Trigonal SnSc6Te10 from first principles

SnSc6Te10 was derived from SnSb6Te10 (R-3m; itself a constructed crystal) by replacing Sb by Sc.

How was it computed?
The geometry is from r2SCAN+D3(BJ) (our DFT code, 500 eV cutoff) under symmetry constraints. Single-point runs followed with the hybrid HSE06+D3(BJ) (our DFT code). Values from rVV10 (our DFT code) follow a separate relaxation.

Computing times, on virtual CPUs of a shared AMD EPYC server
Method | k-points | One run
r2SCAN+D3(BJ) (our DFT code) | 7×7×7 | 3.8 min on 2 CPUs
r2SCAN+D3(BJ) (VASP) | 7×7×7 | not given
rVV10 (our DFT code) | 7×7×7 | 3 min on 2 CPUs
HSE06+D3(BJ) (our DFT code) | 4×4×4 | 69 s on 8 CPUs
HSEsol (our DFT code) | 4×4×4 | 73 s on 8 CPUs
One run is the wall time to compute the 17-atom cell from scratch, at fixed geometry with those k-points, plus any analysis of its bands, orbitals and charges, which differs between methods.

Spin-orbit coupling is left out of the properties listed below, though the crystal holds Te.

Where are the atoms?
{"space_group": "R-3m (No. 166, hexagonal axes)", "abc_angstrom": [4.157, 4.157, 102.732], "angles": [90, 90, 120], "sites": [["Sn", "3a", 0, 0, 0], ["Sc", "6c", 0, 0, 0.2342], ["Sc", "6c", 0, 0, 0.2957], ["Sc", "6c", 0, 0, 0.4693], ["Te", "6c", 0, 0, 0.0523], ["Te", "6c", 0, 0, 0.1175], ["Te", "6c", 0, 0, 0.1827], ["Te", "6c", 0, 0, 0.3526], ["Te", "6c", 0, 0, 0.4178]]}

Sc has 6 Te at 2.83 to 3.05 Å; Sn has 6 Te at 3.11 Å.

What does the calculation predict?
Property | r2SCAN+D3(BJ) | HSE06+D3(BJ) | rVV10
Band gap (eV) | 0.30 | 0.60 | 0.27
Formation energy (eV/atom) | −1.257 | n/a | −1.034
Volume per atom (Å³) | 30.15 | n/a | 31.04
Harmonic-mean electron mass (m_e) | 0.732 | n/a | n/a
Harmonic-mean hole mass (m_e) | 0.65 | n/a | n/a

In r2SCAN+D3(BJ) the gap is indirect; the valence edge is mainly Te p; the conduction edge is mainly Sc d.